Relaxed structures from a DFT study of the etch step (*N)2(*NH)Si(NH2) + HBr(g) → (*N)2(*NH)SiBr + NH3(g) (HBr replacing NH2) on β-Si3N4(0001) with 6.0 NH2 and 6.0 NH per nm²

They can include metastable forms and reference structures, such as a clean host or a free molecule. Learned potentials proposed many of the starting structures, and made any amorphous part.

A slab (BrH46N69Si45), relaxed in r2SCAN+rVV10 with the first 60 atoms held:
161
Lattice="13.1581 0 0 -6.5791 11.3953 0 0 0 25" pbc="T T F"
H 10.907 0.976 6
H 6.859 1.361 6
H 1.971 1.461 6
H 4.328 4.775 6
H 0.28 5.159 6
H 8.55 5.26 6
H -2.251 8.573 6
H 6.859 8.958 6
H 1.971 9.058 6
H 4.546 1.866 6.36
H -0.657 2.727 6.36
H 9.269 3.005 6.359
H -2.033 5.664 6.36
H 5.922 6.525 6.36
H 2.689 6.803 6.359
H 4.546 9.463 6.36
H -0.657 10.323 6.36
H -3.89 10.602 6.359
N 8.772 0 7.197
Si 10.487 0.212 7.197
Si 7.731 1.379 7.197
Si 1.52 2.207 7.197
N -0.203 2.392 7.197
N 4.609 2.426 7.197
N 8.752 2.779 7.197
N 2.193 3.798 7.197
Si 3.908 4.011 7.197
Si 1.152 5.177 7.197
Si 8.099 6.006 7.197
N -1.97 6.225 7.197
N 6.376 6.191 7.197
N 2.173 6.577 7.197
N -4.386 7.597 7.197
Si -2.672 7.809 7.197
Si 7.731 8.975 7.197
Si 1.52 9.804 7.197
N -0.203 9.989 7.197
N 4.609 10.023 7.197
N -4.406 10.375 7.197
N 4.386 0 8.649
N 10.985 1.02 8.649
N 1.97 1.372 8.649
N 6.783 1.406 8.649
Si 5.059 1.591 8.649
Si -1.152 2.42 8.649
Si 9.251 3.586 8.649
N -2.193 3.799 8.649
N 4.406 4.818 8.649
N 0.203 5.205 8.649
N 8.549 5.171 8.649
Si -1.52 5.389 8.649
Si 5.427 6.218 8.649
Si 2.672 7.384 8.649
N 4.386 7.597 8.649
N -2.173 8.617 8.649
N 1.97 8.969 8.649
N 6.782 9.003 8.649
Si 5.059 9.188 8.649
Si -1.152 10.017 8.649
Si -3.908 11.183 8.649
N 8.772 0.002 10.123
Si 10.492 0.202 10.105
Si 7.74 1.391 10.102
Si 1.505 2.213 10.086
N -0.219 2.386 10.1
N 4.611 2.414 10.099
N 8.758 2.795 10.097
N 2.19 3.799 10.125
Si 3.911 4.006 10.103
Si 1.157 5.193 10.108
Si 8.083 6.005 10.103
N -1.959 6.209 10.098
N 6.359 6.19 10.096
N 2.182 6.592 10.093
N 8.771 7.596 10.127
Si -2.666 7.792 10.1
Si 7.736 8.983 10.102
Si 1.51 9.807 10.1
N -0.216 9.986 10.092
N 4.619 10.013 10.094
N -4.398 10.386 10.093
N 1.973 1.377 11.537
Si -1.158 9.996 11.55
Si -3.898 11.19 11.543
N 10.979 1.003 11.56
N 6.796 1.41 11.559
Si 5.077 1.585 11.551
Si -1.17 2.401 11.562
Si 9.247 3.607 11.558
N 4.393 4.814 11.555
N 0.224 5.214 11.564
N 8.532 5.179 11.558
Si -1.493 5.383 11.563
Si 5.412 6.21 11.559
Si 2.67 7.404 11.554
N 4.389 7.605 11.649
N -2.176 8.602 11.553
N 1.956 8.979 11.552
N 6.798 9.029 11.559
Si 5.075 9.192 11.56
N -2.185 11.388 11.643
N -2.19 3.797 11.656
Si 1.539 2.265 12.939
N -0.148 2.374 12.941
N 4.563 2.461 12.927
N 8.744 2.737 12.942
N 6.42 6.212 12.939
N -2.012 6.255 12.936
N 2.165 6.538 12.928
N -0.155 10.004 12.933
N 4.574 10.062 12.942
Si 10.479 0.235 13.041
Si 7.736 1.363 13.015
Si 3.907 4.039 13.032
Si 8.117 6.011 13.025
Si -2.681 7.817 13.015
Si 7.717 8.963 13.025
Si 1.543 9.799 13.023
N -4.388 10.332 12.953
Si 1.134 5.184 13.057
N 2.199 3.809 13.166
N -4.388 7.606 13.175
N 2.187 11.39 13.168
H 9.508 2.678 13.617
H -2.397 5.625 13.638
H 6.07 6.87 13.634
H 4.193 9.427 13.642
H -3.579 10.176 13.563
H -0.533 2.906 13.719
H 2.871 6.566 13.659
H -0.548 10.602 13.652
H 4.875 2.002 13.774
H 1.793 0.301 14.204
N 10.845 1.136 14.449
N 1.956 1.3 14.422
N 8.691 5.199 14.43
N -2.252 8.737 14.42
N 6.731 8.912 14.435
N 2.087 8.982 14.437
N 6.752 1.372 14.46
N 4.342 4.872 14.461
N 0.24 5.178 14.491
H 8.439 4.236 14.587
H 1.739 8.058 14.644
H -1.266 8.863 14.597
H 6.082 9.668 14.598
H 2.928 1.401 14.7
H 5.293 5.132 14.658
H -0.516 5.819 14.657
H 11.769 1.362 14.801
H 6.524 2.292 14.819
H 7.161 0.835 15.213
H 10.236 0.968 15.236
H 1.336 1.629 15.239
H 0.325 4.462 15.207
H 3.78 4.724 15.286
H 8.703 5.731 15.287
H -2.724 8.433 15.262
H 7.22 8.668 15.286
H 2.166 9.545 15.272
Br 0.078 2.431 16.637

A slab (BrH43N68Si45), relaxed in r2SCAN+rVV10 with the first 60 atoms held:
157
Lattice="13.1581 0 0 -6.5791 11.3953 0 0 0 25" pbc="T T F"
H 10.907 0.976 6
H 6.859 1.361 6
H 1.971 1.461 6
H 4.328 4.775 6
H 0.28 5.159 6
H 8.55 5.26 6
H -2.251 8.573 6
H 6.859 8.958 6
H 1.971 9.058 6
H 4.546 1.866 6.36
H -0.657 2.727 6.36
H 9.269 3.005 6.359
H -2.033 5.664 6.36
H 5.922 6.525 6.36
H 2.689 6.803 6.359
H 4.546 9.463 6.36
H -0.657 10.323 6.36
H -3.89 10.602 6.359
N 8.772 0 7.197
Si 10.487 0.212 7.197
Si 7.731 1.379 7.197
Si 1.52 2.207 7.197
N -0.203 2.392 7.197
N 4.609 2.426 7.197
N 8.752 2.779 7.197
N 2.193 3.798 7.197
Si 3.908 4.011 7.197
Si 1.152 5.177 7.197
Si 8.099 6.006 7.197
N -1.97 6.225 7.197
N 6.376 6.191 7.197
N 2.173 6.577 7.197
N -4.386 7.597 7.197
Si -2.672 7.809 7.197
Si 7.731 8.975 7.197
Si 1.52 9.804 7.197
N -0.203 9.989 7.197
N 4.609 10.023 7.197
N -4.406 10.375 7.197
N 4.386 0 8.649
N 10.985 1.02 8.649
N 1.97 1.372 8.649
N 6.783 1.406 8.649
Si 5.059 1.591 8.649
Si -1.152 2.42 8.649
Si 9.251 3.586 8.649
N -2.193 3.799 8.649
N 4.406 4.818 8.649
N 0.203 5.205 8.649
N 8.549 5.171 8.649
Si -1.52 5.389 8.649
Si 5.427 6.218 8.649
Si 2.672 7.384 8.649
N 4.386 7.597 8.649
N -2.173 8.617 8.649
N 1.97 8.969 8.649
N 6.782 9.003 8.649
Si 5.059 9.188 8.649
Si -1.152 10.017 8.649
Si -3.908 11.183 8.649
N 8.772 0 10.129
Si 10.492 0.198 10.102
Si 7.74 1.39 10.101
Si 1.508 2.211 10.098
N -0.217 2.388 10.098
N 4.615 2.413 10.096
N 8.76 2.792 10.094
N 2.192 3.8 10.125
Si 3.914 4.001 10.1
Si 1.158 5.192 10.101
Si 8.085 6.007 10.102
N -1.964 6.211 10.093
N 6.36 6.189 10.095
N 2.18 6.592 10.095
N -4.385 7.597 10.128
Si -2.665 7.797 10.103
Si 7.737 8.984 10.102
Si 1.505 9.805 10.102
N -0.22 9.989 10.095
N 4.617 10.01 10.094
N -4.404 10.392 10.094
N 4.387 0 11.649
N 10.987 1.001 11.557
N 1.962 1.379 11.565
N 6.797 1.416 11.555
Si 5.078 1.584 11.553
Si -1.172 2.406 11.553
Si 9.244 3.603 11.556
N -2.193 3.799 11.649
N 4.409 4.804 11.553
N 0.212 5.22 11.553
N 8.53 5.175 11.556
Si -1.507 5.389 11.557
Si 5.417 6.208 11.557
Si 2.666 7.404 11.557
N 4.384 7.596 11.649
N -2.169 8.599 11.556
N 1.953 8.976 11.556
N 6.792 9.003 11.551
Si 5.076 9.182 11.556
Si -1.164 10.002 11.558
Si -3.91 11.188 11.557
N -0.165 2.416 12.941
N 4.568 2.462 12.929
N 8.752 2.726 12.937
N 6.418 6.21 12.943
N -2.014 6.256 12.937
N 2.164 6.533 12.94
N -0.156 10.014 12.937
N 4.566 10.051 12.934
N -4.416 10.312 12.917
Si 10.478 0.225 13.024
Si 7.725 1.363 13.019
Si 1.518 2.252 12.981
Si 3.901 4.032 13.017
Si 1.134 5.175 13.018
Si 8.115 6.005 13.023
Si -2.686 7.829 13.024
Si 7.718 8.957 13.019
Si 1.538 9.805 13.022
N 2.193 3.811 13.14
N 8.772 0.001 13.184
N 8.768 7.593 13.181
H 9.505 2.689 13.623
H -0.513 3.075 13.638
H -2.42 5.625 13.627
H 2.911 6.496 13.633
H 6.08 6.888 13.626
H 4.18 9.419 13.634
H -0.517 10.661 13.635
H 4.332 1.843 13.697
H -3.752 10.376 13.682
N 10.919 1.122 14.434
N 6.732 1.308 14.437
N 4.314 4.913 14.439
N 0.152 5.068 14.428
N 8.679 5.174 14.429
N -2.241 8.718 14.434
N 6.721 8.887 14.43
N 2.096 8.979 14.432
H 11.902 1.273 14.612
H 6.155 2.112 14.636
H 8.364 4.226 14.572
H 5.288 5.13 14.595
H -0.51 5.805 14.618
H 1.775 8.034 14.585
H -1.261 8.894 14.594
H 6.105 9.674 14.578
Br 2.016 1.303 15.008
H 10.445 0.824 15.275
H 7.229 1.016 15.267
H 3.864 4.58 15.28
H 0.623 4.75 15.263
H 8.626 5.714 15.282
H -2.71 8.434 15.283
H 7.245 8.69 15.272
H 2.064 9.523 15.283
